Relaxed crystal structures

LaGa2P3 (I-4m2), relaxed in r2SCAN+rVV10:
{"group": "I-4m2", "cell": {"a": 4.03, "c": 18.269}, "sites": [["La", "2a", 0, 0, 0], ["Ga", "4e", 0, 0, 0.3214], ["P", "2c", 0, 0.5, 0.25], ["P", "4f", 0, 0.5, 0.6075]]}

LaGa2P3 (Imm2), relaxed in r2SCAN+rVV10:
{"group": "Imm2", "cell": {"a": 3.868, "b": 11.094, "c": 6.298}, "sites": [["La", "2a", 0, 0, 0], ["Ga", "4d", 0, 0.3111, 0.0146], ["P", "2b", 0, 0.5, 0.1651], ["P", "4d", 0, 0.3007, 0.6404]]}

LaGa2P3 (P21/m), relaxed in r2SCAN+rVV10:
{"group": "P2_1/m", "cell": {"a": 3.829, "b": 3.922, "c": 17.344, "beta": 97.42}, "sites": [["La", "2e", 0.7864, 0.75, 0.1368], ["Ga", "2e", 0.8817, 0.25, 0.2985], ["Ga", "2e", 0.4738, 0.75, 0.4552], ["P", "2e", 0.1674, 0.75, 0.0018], ["P", "2e", 0.3307, 0.25, 0.2109], ["P", "2e", 0.9264, 0.75, 0.3741]]}

LaGa2P3 (P-1), no spin, relaxed in r2SCAN+rVV10:
{"group": "P-1", "cell": {"a": 5.463, "b": 5.518, "c": 17.236, "alpha": 86.48, "beta": 94.63, "gamma": 87.78}, "sites": [["La", "2i", 0.2801, 0.4519, 0.1317], ["La", "2i", 0.7832, 0.947, 0.1436], ["Ga", "2i", 0.0748, 0.1679, 0.2988], ["Ga", "2i", 0.5698, 0.6637, 0.2987], ["Ga", "2i", 0.6142, 0.1326, 0.4558], ["Ga", "2i", 0.1125, 0.6353, 0.456], ["P", "2i", 0.9621, 0.2044, 0.0024], ["P", "2i", 0.5344, 0.2041, 0.0005], ["P", "2i", 0.3005, 0.9352, 0.2104], ["P", "2i", 0.7991, 0.4339, 0.2095], ["P", "2i", 0.3422, 0.4007, 0.3745], ["P", "2i", 0.8418, 0.9005, 0.3731]]}

LaGa2P3 (Amm2), relaxed in r2SCAN+rVV10:
{"group": "Amm2", "cell": {"a": 3.975, "b": 143.109, "c": 6.219}, "sites": [["La", "2a", 0, 0, 0.5], ["P", "2a", 0, 0, -0.0001], ["La", "4e", 0.5, 0.0154, 0], ["P", "4e", 0.5, 0.0154, 0.4999], ["La", "4d", 0, 0.0307, 0.5001], ["P", "4d", 0, 0.0309, -0.0001], ["La", "4e", 0.5, 0.0461, 0.0003], ["P", "4e", 0.5, 0.0461, 0.4998], ["La", "4d", 0, 0.0614, 0.5007], ["P", "4d", 0, 0.0619, -0.0001], ["La", "4e", 0.5, 0.077, 0.0024], ["P", "4e", 0.5, 0.0766, 0.4991], ["La", "4d", 0, 0.092, 0.5007], ["P", "4d", 0, 0.0933, -0.0052], ["Ga", "4e", 0.5, 0.1032, 0.0779], ["P", "4e", 0.5, 0.1056, 0.4498], ["Ga", "4e", 0.5, 0.1207, 0.5725], ["P", "4e", 0.5, 0.119, 0.9488], ["Ga", "4d", 0, 0.1267, 0.0733], ["P", "4d", 0, 0.1279, 0.4502], ["Ga", "4d", 0, 0.1433, 0.5727], ["P", "4d", 0, 0.1425, 0.9504], ["Ga", "4e", 0.5, 0.1501, 0.0722], ["P", "4e", 0.5, 0.1505, 0.4501], ["Ga", "4e", 0.5, 0.166, 0.5722], ["P", "4e", 0.5, 0.1658, 0.95], ["Ga", "4d", 0, 0.1733, 0.0718], ["P", "4d", 0, 0.1733, 0.4497], ["Ga", "4d", 0, 0.1888, 0.5718], ["P", "4d", 0, 0.1889, 0.9496], ["Ga", "4e", 0.5, 0.1964, 0.0717], ["P", "4e", 0.5, 0.1962, 0.4495], ["Ga", "4e", 0.5, 0.2117, 0.5717], ["P", "4e", 0.5, 0.2119, 0.9494], ["Ga", "4d", 0, 0.2194, 0.0716], ["P", "4d", 0, 0.2192, 0.4494], ["Ga", "4d", 0, 0.2347, 0.5716], ["P", "4d", 0, 0.2349, 0.9493], ["Ga", "4e", 0.5, 0.2424, 0.0716], ["P", "4e", 0.5, 0.2421, 0.4493]]}

LaGa2P3 (Imm2), relaxed in r2SCAN+rVV10:
{"group": "Imm2", "cell": {"a": 3.982, "b": 143.816, "c": 6.205}, "sites": [["La", "2a", 0, 0, 0.5], ["P", "2a", 0, 0, 0.0001], ["La", "4d", 0.5, 0.0153, 0], ["P", "4d", 0.5, 0.0153, 0.5001], ["La", "4d", 0, 0.0305, 0.5], ["P", "4d", 0, 0.0307, 0.0001], ["La", "4d", 0.5, 0.0459, 0], ["P", "4d", 0.5, 0.0459, 0.5001], ["La", "4d", 0, 0.0609, 0.5], ["P", "4d", 0, 0.0613, 0.0001], ["La", "4d", 0.5, 0.0767, 0.0004], ["P", "4d", 0.5, 0.0766, 0.5002], ["La", "4d", 0, 0.0909, 0.4988], ["P", "4d", 0, 0.0918, -0.004], ["Ga", "4d", 0, 0.1083, 0.0581], ["P", "4d", 0, 0.1105, 0.4356], ["Ga", "4d", 0.5, 0.1174, 0.5598], ["P", "4d", 0.5, 0.1159, 0.9366], ["Ga", "4d", 0.5, 0.1315, 0.0616], ["P", "4d", 0.5, 0.1328, 0.4388], ["Ga", "4d", 0, 0.1399, 0.562], ["P", "4d", 0, 0.139, 0.9399], ["Ga", "4d", 0, 0.1546, 0.0622], ["P", "4d", 0, 0.1554, 0.4403], ["Ga", "4d", 0.5, 0.1626, 0.5625], ["P", "4d", 0.5, 0.162, 0.9406], ["Ga", "4d", 0.5, 0.1775, 0.0626], ["P", "4d", 0.5, 0.1781, 0.4407], ["Ga", "4d", 0, 0.1854, 0.5627], ["P", "4d", 0, 0.1849, 0.9409], ["Ga", "4d", 0, 0.2004, 0.0628], ["P", "4d", 0, 0.2009, 0.4409], ["Ga", "4d", 0.5, 0.2082, 0.5628], ["P", "4d", 0.5, 0.2078, 0.941], ["Ga", "4d", 0.5, 0.2233, 0.0628], ["P", "4d", 0.5, 0.2237, 0.441], ["Ga", "4d", 0, 0.231, 0.5629], ["P", "4d", 0, 0.2307, 0.941], ["Ga", "4d", 0, 0.2461, 0.0629], ["P", "4d", 0, 0.2465, 0.441]]}

LaGa2P3 (P3m1), relaxed in r2SCAN+rVV10:
{"group": "P3m1", "cell": {"a": 3.975, "c": 128.747}, "sites": [["P", "1a", 0, 0, 0], ["La", "1c", "2/3", "1/3", 0.0164], ["P", "1b", "1/3", "2/3", 0.0297], ["La", "1a", 0, 0, 0.0446], ["P", "1c", "2/3", "1/3", 0.0585], ["La", "1b", "1/3", "2/3", 0.0732], ["P", "1a", 0, 0, 0.0873], ["La", "1c", "2/3", "1/3", 0.1018], ["P", "1b", "1/3", "2/3", 0.1161], ["La", "1a", 0, 0, 0.1305], ["P", "1c", "2/3", "1/3", 0.1449], ["La", "1b", "1/3", "2/3", 0.1592], ["P", "1a", 0, 0, 0.1736], ["La", "1c", "2/3", "1/3", 0.188], ["P", "1b", "1/3", "2/3", 0.2024], ["La", "1a", 0, 0, 0.2168], ["P", "1c", "2/3", "1/3", 0.2311], ["La", "1b", "1/3", "2/3", 0.2455], ["P", "1a", 0, 0, 0.2599], ["La", "1c", "2/3", "1/3", 0.2742], ["P", "1b", "1/3", "2/3", 0.2887], ["La", "1a", 0, 0, 0.3029], ["P", "1c", "2/3", "1/3", 0.3174], ["La", "1b", "1/3", "2/3", 0.3316], ["P", "1a", 0, 0, 0.3462], ["La", "1c", "2/3", "1/3", 0.3606], ["P", "1b", "1/3", "2/3", 0.3748], ["Ga", "1b", "1/3", "2/3", 0.3928], ["P", "1c", "2/3", "1/3", 0.3987], ["Ga", "1c", "2/3", "1/3", 0.4169], ["P", "1a", 0, 0, 0.4228], ["Ga", "1a", 0, 0, 0.4412], ["P", "1c", "2/3", "1/3", 0.447], ["Ga", "1c", "2/3", "1/3", 0.4653], ["P", "1b", "1/3", "2/3", 0.471], ["Ga", "1b", "1/3", "2/3", 0.4893], ["P", "1a", 0, 0, 0.495], ["Ga", "1a", 0, 0, 0.5133], ["P", "1c", "2/3", "1/3", 0.5191], ["Ga", "1c", "2/3", "1/3", 0.5374], ["P", "1b", "1/3", "2/3", 0.5431], ["Ga", "1b", "1/3", "2/3", 0.5614], ["P", "1a", 0, 0, 0.5672], ["Ga", "1a", 0, 0, 0.5854], ["P", "1c", "2/3", "1/3", 0.5912], ["Ga", "1c", "2/3", "1/3", 0.6095], ["P", "1b", "1/3", "2/3", 0.6152], ["Ga", "1b", "1/3", "2/3", 0.6335], ["P", "1a", 0, 0, 0.6393], ["Ga", "1a", 0, 0, 0.6576], ["P", "1c", "2/3", "1/3", 0.6633], ["Ga", "1c", "2/3", "1/3", 0.6816], ["P", "1b", "1/3", "2/3", 0.6873], ["Ga", "1b", "1/3", "2/3", 0.7056], ["P", "1a", 0, 0, 0.7114], ["Ga", "1a", 0, 0, 0.7297], ["P", "1c", "2/3", "1/3", 0.7354], ["Ga", "1c", "2/3", "1/3", 0.7537], ["P", "1b", "1/3", "2/3", 0.7594], ["Ga", "1b", "1/3", "2/3", 0.7777], ["P", "1a", 0, 0, 0.7835], ["Ga", "1a", 0, 0, 0.8018], ["P", "1c", "2/3", "1/3", 0.8075], ["Ga", "1c", "2/3", "1/3", 0.8258], ["P", "1b", "1/3", "2/3", 0.8316], ["Ga", "1b", "1/3", "2/3", 0.8498], ["P", "1a", 0, 0, 0.8556], ["Ga", "1a", 0, 0, 0.8739], ["P", "1c", "2/3", "1/3", 0.8796], ["Ga", "1c", "2/3", "1/3", 0.8979], ["P", "1b", "1/3", "2/3", 0.9037], ["Ga", "1b", "1/3", "2/3", 0.922], ["P", "1a", 0, 0, 0.9277], ["Ga", "1a", 0, 0, 0.946], ["P", "1c", "2/3", "1/3", 0.9517], ["Ga", "1c", "2/3", "1/3", 0.97], ["P", "1b", "1/3", "2/3", 0.9757], ["Ga", "1b", "1/3", "2/3", 0.9938]]}

LaGa2P3 (Pc), relaxed in r2SCAN+rVV10:
{"group": "Pc", "cell": {"a": 53.931, "b": 3.947, "c": 7.622, "beta": 88.22}, "sites": [["P", "2a", 0, 0.0279, 0], ["Ga", "2a", 0.0265, 0.0059, 0.2448], ["P", "2a", 0.051, 0.5055, 0.2393], ["Ga", "2a", 0.0764, 0.4962, -0.0163], ["P", "2a", 0.101, -0.0031, -0.0217], ["Ga", "2a", 0.1265, -0.0013, 0.2227], ["P", "2a", 0.151, 0.4989, 0.2173], ["Ga", "2a", 0.1765, 0.5004, -0.0383], ["P", "2a", 0.201, 0.0003, -0.0437], ["Ga", "2a", 0.2265, 0.0002, 0.2007], ["P", "2a", 0.251, 0.5001, 0.1953], ["Ga", "2a", 0.2765, 0.4999, -0.0603], ["P", "2a", 0.301, -0.0001, -0.0657], ["Ga", "2a", 0.3265, -0.0001, 0.1787], ["P", "2a", 0.351, 0.4999, 0.1733], ["Ga", "2a", 0.3765, 0.5002, -0.0823], ["P", "2a", 0.401, 0.0003, -0.0877], ["Ga", "2a", 0.4265, 0.0006, 0.1566], ["P", "2a", 0.451, 0.5008, 0.1513], ["Ga", "2a", 0.4765, 0.4978, -0.1044], ["P", "2a", 0.501, -0.0027, -0.1098], ["Ga", "2a", 0.5266, -0.0054, 0.1346], ["P", "2a", 0.551, 0.4929, 0.1293], ["Ga", "2a", 0.5765, 0.5173, -0.1263], ["P", "2a", 0.6021, 0.0247, -0.1351], ["La", "2a", 0.6351, 0.6908, 0.1042], ["P", "2a", 0.6685, 0.2131, 0.2705], ["La", "2a", 0.7016, 0.7408, 0.4409], ["P", "2a", 0.7347, 0.2419, 0.6067], ["La", "2a", 0.7678, 0.7483, 0.7748], ["P", "2a", 0.8009, 0.2468, -0.0583], ["La", "2a", 0.8339, 0.7488, 0.1092], ["P", "2a", 0.8671, 0.2445, 0.2767], ["La", "2a", 0.9001, 0.744, 0.4431], ["P", "2a", 0.9332, 0.2243, 0.6126], ["La", "2a", 0.9666, 0.7067, 0.7714]]}

LaGa2P3 (Pm), no spin, relaxed in r2SCAN+rVV10:
{"group": "Pm", "cell": {"a": 53.892, "b": 3.958, "c": 7.62, "beta": 88.2}, "sites": [["P", "1a", 0, 0, 0], ["P", "1a", 0.0009, 0, 0.5252], ["Ga", "1a", 0.0257, 0, 0.2569], ["Ga", "1a", 0.0284, 0, 0.7585], ["P", "1b", 0.0505, 0.5, 0.2501], ["P", "1b", 0.0526, 0.5, 0.7518], ["Ga", "1b", 0.0771, 0.5, 0.9994], ["Ga", "1b", 0.0768, 0.5, 0.4914], ["P", "1a", 0.1016, 0, 0.9921], ["P", "1a", 0.1014, 0, 0.4878], ["Ga", "1a", 0.1273, 0, 0.2346], ["Ga", "1a", 0.1267, 0, 0.7341], ["P", "1b", 0.1517, 0.5, 0.2291], ["P", "1b", 0.1513, 0.5, 0.7287], ["Ga", "1b", 0.177, 0.5, 0.9725], ["Ga", "1b", 0.177, 0.5, 0.474], ["P", "1a", 0.2014, 0, 0.9674], ["P", "1a", 0.2015, 0, 0.4683], ["Ga", "1a", 0.2269, 0, 0.2121], ["Ga", "1a", 0.227, 0, 0.7122], ["P", "1b", 0.2514, 0.5, 0.2067], ["P", "1b", 0.2515, 0.5, 0.7068], ["Ga", "1b", 0.277, 0.5, 0.9512], ["Ga", "1b", 0.277, 0.5, 0.451], ["P", "1a", 0.3014, 0, 0.9457], ["P", "1a", 0.3014, 0, 0.4457], ["Ga", "1a", 0.3269, 0, 0.19], ["Ga", "1a", 0.327, 0, 0.69], ["P", "1b", 0.3514, 0.5, 0.1845], ["P", "1b", 0.3515, 0.5, 0.6846], ["Ga", "1b", 0.3769, 0.5, 0.9293], ["Ga", "1b", 0.3769, 0.5, 0.4286], ["P", "1a", 0.4014, 0, 0.924], ["P", "1a", 0.4014, 0, 0.423], ["Ga", "1a", 0.4271, 0, 0.168], ["Ga", "1a", 0.4268, 0, 0.6677], ["P", "1b", 0.4516, 0.5, 0.1627], ["P", "1b", 0.4512, 0.5, 0.6622], ["Ga", "1b", 0.4768, 0.5, 0.9053], ["Ga", "1b", 0.477, 0.5, 0.4083], ["P", "1a", 0.5012, 0, 0.8992], ["P", "1a", 0.5015, 0, 0.4036], ["Ga", "1a", 0.5263, 0, 0.145], ["Ga", "1a", 0.5275, 0, 0.6465], ["P", "1b", 0.5504, 0.5, 0.1389], ["P", "1b", 0.5522, 0.5, 0.6417], ["Ga", "1b", 0.5773, 0.5, 0.8891], ["Ga", "1b", 0.5764, 0.5, 0.3801], ["P", "1a", 0.6027, 0, 0.8953], ["P", "1a", 0.6017, 0, 0.3598], ["La", "1b", 0.632, 0.5, 0.1251], ["La", "1a", 0.6401, 0, 0.6195], ["P", "1a", 0.6693, 0, 0.2753], ["P", "1b", 0.6686, 0.5, 0.7892], ["La", "1b", 0.7027, 0.5, 0.444], ["La", "1a", 0.7025, 0, 0.9529], ["P", "1a", 0.735, 0, 0.6157], ["P", "1b", 0.7353, 0.5, 0.1157], ["La", "1b", 0.7684, 0.5, 0.7821], ["La", "1a", 0.7687, 0, 0.2825], ["P", "1a", 0.8014, 0, 0.9499], ["P", "1b", 0.8014, 0.5, 0.4498], ["La", "1b", 0.8347, 0.5, 0.1164], ["La", "1a", 0.8345, 0, 0.6162], ["P", "1a", 0.8678, 0, 0.2844], ["P", "1b", 0.8675, 0.5, 0.7837], ["La", "1b", 0.9005, 0.5, 0.4532], ["La", "1a", 0.9008, 0, 0.9451], ["P", "1a", 0.9341, 0, 0.6227], ["P", "1b", 0.9335, 0.5, 0.1134], ["La", "1b", 0.9716, 0.5, 0.7665], ["La", "1a", 0.9634, 0, 0.2741]]}

LaGa2P3 (Cmc21), relaxed in r2SCAN+rVV10:
{"group": "Cmc2_1", "cell": {"a": 12.423, "b": 7.378, "c": 6.27}, "sites": [["La", "4a", 0, 0.3067, 0.99], ["Ga", "8b", 0.1734, 0.8322, 0.0602], ["P", "8b", 0.2009, 0.8759, 0.4261], ["P", "4a", 0, 0.2954, 0.4881]]}

LaGa2P3 (Amm2), relaxed in r2SCAN+rVV10:
{"group": "Amm2", "cell": {"a": 7.625, "b": 3.917, "c": 17.994}, "sites": [["La", "2a", 0, 0, 0.579], ["La", "2b", 0.5, 0, 0.1315], ["Ga", "2a", 0, 0, 0.7766], ["Ga", "2b", 0.5, 0, 0.7834], ["Ga", "4c", 0.2495, 0, 0.4295], ["P", "4c", 0.246, 0, 0.007], ["P", "4c", 0.2565, 0, 0.7002], ["P", "2a", 0, 0, 0.351], ["P", "2b", 0.5, 0, 0.3558]]}

LaGa2P3 (Amm2), no spin, relaxed in r2SCAN+rVV10:
{"group": "Amm2", "cell": {"a": 3.976, "b": 55.228, "c": 6.224}, "sites": [["La", "2a", 0, 0, 0.501], ["P", "2a", 0, 0, -0.0011], ["La", "4e", 0.5, 0.0401, 0.0026], ["P", "4e", 0.5, 0.0391, 0.4974], ["La", "4d", 0, 0.0792, 0.5001], ["P", "4d", 0, 0.0819, 0.9936], ["Ga", "4e", 0.5, 0.1077, 0.0759], ["P", "4e", 0.5, 0.1143, 0.4465], ["Ga", "4e", 0.5, 0.1534, 0.5688], ["P", "4e", 0.5, 0.1483, 0.9449], ["Ga", "4d", 0, 0.1683, 0.0701], ["P", "4d", 0, 0.1721, 0.4464], ["Ga", "4d", 0, 0.212, 0.5694], ["P", "4d", 0, 0.209, 0.9468], ["Ga", "4e", 0.5, 0.2286, 0.0691], ["P", "4e", 0.5, 0.2312, 0.4466]]}

LaGa2P3 (P3m1), no spin, relaxed in r2SCAN+rVV10:
{"group": "P3m1", "cell": {"a": 3.97, "c": 59.528}, "sites": [["P", "1a", 0, 0, 0], ["La", "1c", "2/3", "1/3", 0.0355], ["P", "1b", "1/3", "2/3", 0.0643], ["La", "1a", 0, 0, 0.0965], ["P", "1c", "2/3", "1/3", 0.1268], ["La", "1b", "1/3", "2/3", 0.1582], ["P", "1a", 0, 0, 0.1891], ["La", "1c", "2/3", "1/3", 0.2202], ["P", "1b", "1/3", "2/3", 0.2514], ["La", "1a", 0, 0, 0.2823], ["P", "1c", "2/3", "1/3", 0.3139], ["La", "1b", "1/3", "2/3", 0.3451], ["P", "1a", 0, 0, 0.3758], ["Ga", "1a", 0, 0, 0.4145], ["P", "1c", "2/3", "1/3", 0.4273], ["Ga", "1c", "2/3", "1/3", 0.4667], ["P", "1b", "1/3", "2/3", 0.4793], ["Ga", "1b", "1/3", "2/3", 0.5188], ["P", "1a", 0, 0, 0.5313], ["Ga", "1a", 0, 0, 0.5708], ["P", "1c", "2/3", "1/3", 0.5834], ["Ga", "1c", "2/3", "1/3", 0.6228], ["P", "1b", "1/3", "2/3", 0.6354], ["Ga", "1b", "1/3", "2/3", 0.6748], ["P", "1a", 0, 0, 0.6874], ["Ga", "1a", 0, 0, 0.7268], ["P", "1c", "2/3", "1/3", 0.7394], ["Ga", "1c", "2/3", "1/3", 0.7789], ["P", "1b", "1/3", "2/3", 0.7914], ["Ga", "1b", "1/3", "2/3", 0.8309], ["P", "1a", 0, 0, 0.8434], ["Ga", "1a", 0, 0, 0.8829], ["P", "1c", "2/3", "1/3", 0.8954], ["Ga", "1c", "2/3", "1/3", 0.9349], ["P", "1b", "1/3", "2/3", 0.9472], ["Ga", "1b", "1/3", "2/3", 0.9865]]}

LaGa2P3 (Pmc21), relaxed in r2SCAN+rVV10:
{"group": "Pmc2_1", "cell": {"a": 7.554, "b": 22.018, "c": 6.447}, "sites": [["La", "2a", 0, 0.0481, 0], ["La", "2a", 0, 0.1462, 0.4942], ["La", "2b", 0.5, 0.0497, 0.6972], ["La", "2b", 0.5, 0.1508, 0.192], ["Ga", "2a", 0, 0.2991, 0.2691], ["Ga", "2a", 0, 0.3973, 0.7737], ["Ga", "2b", 0.5, 0.304, 0.2809], ["Ga", "2b", 0.5, 0.399, 0.7777], ["Ga", "4c", 0.2474, 0.4509, 0.2748], ["Ga", "4c", 0.253, 0.2465, 0.7723], ["P", "2a", 0, 0.2975, 0.9004], ["P", "2a", 0, 0.399, 0.4036], ["P", "2b", 0.5, 0.298, 0.9078], ["P", "2b", 0.5, 0.4025, 0.4076], ["P", "4c", 0.2433, 0.1428, 0.8578], ["P", "4c", 0.2483, 0.4491, 0.9048], ["P", "4c", 0.2532, 0.0507, 0.3469], ["P", "4c", 0.2535, 0.2476, 0.3978]]}

LaGa2P3 (Pmm2), no spin, relaxed in r2SCAN+rVV10:
{"group": "Pmm2", "cell": {"a": 3.926, "b": 7.553, "c": 54.367}, "sites": [["P", "2g", 0, 0.2473, 0], ["La", "1d", 0.5, 0.5, 0.0226], ["La", "1a", 0, 0, 0.0427], ["P", "2h", 0.5, 0.2505, 0.0654], ["La", "1b", 0, 0.5, 0.0888], ["La", "1c", 0.5, 0, 0.1097], ["P", "2g", 0, 0.25, 0.1325], ["La", "1d", 0.5, 0.5, 0.1556], ["La", "1a", 0, 0, 0.1766], ["P", "2h", 0.5, 0.2501, 0.1995], ["La", "1b", 0, 0.5, 0.2226], ["La", "1c", 0.5, 0, 0.2436], ["P", "2g", 0, 0.2499, 0.2665], ["La", "1d", 0.5, 0.5, 0.2896], ["La", "1a", 0, 0, 0.3104], ["P", "2h", 0.5, 0.2517, 0.3335], ["La", "1b", 0, 0.5, 0.3575], ["La", "1c", 0.5, 0, 0.3768], ["P", "2g", 0, 0.2444, 0.3991], ["Ga", "1a", 0, 0, 0.4269], ["Ga", "1b", 0, 0.5, 0.4243], ["P", "1c", 0.5, 0, 0.4509], ["P", "1d", 0.5, 0.5, 0.4491], ["Ga", "2h", 0.5, 0.2545, 0.4754], ["P", "2g", 0, 0.2516, 0.4998], ["Ga", "1a", 0, 0, 0.5251], ["Ga", "1b", 0, 0.5, 0.5255], ["P", "1c", 0.5, 0, 0.5496], ["P", "1d", 0.5, 0.5, 0.5499], ["Ga", "2h", 0.5, 0.2494, 0.5752], ["P", "2g", 0, 0.2496, 0.5996], ["Ga", "1a", 0, 0, 0.6252], ["Ga", "1b", 0, 0.5, 0.6251], ["P", "1c", 0.5, 0, 0.6496], ["P", "1d", 0.5, 0.5, 0.6495], ["Ga", "2h", 0.5, 0.2502, 0.675], ["P", "2g", 0, 0.2501, 0.6995], ["Ga", "1a", 0, 0, 0.7249], ["Ga", "1b", 0, 0.5, 0.725], ["P", "1c", 0.5, 0, 0.7493], ["P", "1d", 0.5, 0.5, 0.7494], ["Ga", "2h", 0.5, 0.2498, 0.7749], ["P", "2g", 0, 0.2497, 0.7993], ["Ga", "1a", 0, 0, 0.8248], ["Ga", "1b", 0, 0.5, 0.8247], ["P", "1c", 0.5, 0, 0.8493], ["P", "1d", 0.5, 0.5, 0.8491], ["Ga", "2h", 0.5, 0.2508, 0.8747], ["P", "2g", 0, 0.2518, 0.8991], ["Ga", "1a", 0, 0, 0.9241], ["Ga", "1b", 0, 0.5, 0.9251], ["P", "1c", 0.5, 0, 0.9483], ["P", "1d", 0.5, 0.5, 0.9495], ["Ga", "2h", 0.5, 0.2432, 0.9743]]}
